Relaxed structures from a DFT study of the aqueous cleavage of the Ge-Si bond of GeH(GeH3)(SiH3)-SiH3 (a cluster model of SiGe) by water; 3 further explicit waters

They can include metastable forms and fragments. Learned potentials proposed many of the starting structures.

The reactants' complex (2 Ge, 18 H, 4 O and 2 Si atoms, singlet), relaxed in B3LYP-D4 in a continuum of water:
26
pbc="F F F"
Si 0.998 -2.015 2.806
Ge 0.027 -0.965 0.891
Ge 0.561 -2.256 -1.112
Si -2.34 -0.784 1.159
O -1.235 2.908 -0.358
O 1.74 1.269 -2.255
O -0.998 1.065 -2.384
O 1.516 3.037 -0.158
H 2.472 -2.142 2.651
H 0.724 -1.235 4.043
H 0.427 -3.377 2.976
H 0.625 0.451 0.749
H 1.966 -1.888 -1.635
H -0.461 -1.986 -2.236
H 0.539 -3.766 -0.795
H -2.922 -2.127 1.424
H -2.969 -0.235 -0.071
H -2.681 0.108 2.3
H -0.263 2.992 -0.188
H -1.614 2.611 0.483
H 0.767 1.108 -2.35
H 2.109 0.41 -1.997
H -1.285 0.184 -2.099
H -1.189 1.663 -1.619
H 1.796 2.588 0.654
H 1.689 2.381 -0.879

The products' complex (2 Ge, 18 H, 4 O and 2 Si atoms, singlet), relaxed in B3LYP-D4 in a continuum of water:
26
pbc="F F F"
Si 0.573 -2.57 1.533
Ge -0.963 -0.733 1.548
Ge -0.053 1.531 1.414
Si 3.473 -0.028 -0.002
O -0.39 -0.8 -2.186
O -1.327 1.752 -2.558
O -1.966 -1.015 0.025
O -3.241 1.353 -0.627
H 1.486 -2.47 2.699
H 1.372 -2.56 0.282
H -0.179 -3.85 1.612
H -1.95 -0.844 2.738
H -1.203 2.559 1.459
H 0.899 1.8 2.596
H 0.722 1.719 0.096
H 2.763 -0.176 1.291
H 3.993 1.356 -0.126
H 4.603 -0.989 -0.057
H -3.035 1.96 0.101
H -0.931 -0.954 -1.368
H -0.934 0.844 -2.512
H 0.529 -0.781 -1.877
H -2.591 1.585 -1.337
H -1.679 1.831 -3.457
H -2.509 -0.211 -0.171
H 2.537 -0.307 -1.117

An intermediate (2 Ge, 18 H, 4 O and 2 Si atoms, singlet), relaxed in B3LYP-D4 in a continuum of water:
26
pbc="F F F"
Si 0.034 2.252 -1.056
Ge 0.827 1.567 1.111
Ge 2.908 0.315 1.352
Si 0.795 -1.583 -1.87
O -0.504 0.385 1.845
O -2.875 0.595 0.917
O -0.041 -2.065 1.319
O -2.509 -1.347 -0.924
H -0.769 1.183 -1.687
H 1.209 2.593 -1.893
H -0.806 3.466 -0.881
H 0.725 2.714 2.138
H 4.024 1.165 0.719
H 3.193 0.118 2.852
H 2.815 -1.045 0.648
H 1.634 -0.313 -1.863
H 0.265 -1.47 -3.295
H 1.917 -2.576 -2.147
H -0.317 -0.616 1.666
H -1.463 0.549 1.509
H -2.803 -0.068 0.178
H -3.084 1.443 0.494
H -0.847 -2.594 1.434
H 0.095 -2.013 0.322
H -2.885 -1.181 -1.803
H -1.538 -1.471 -1.087
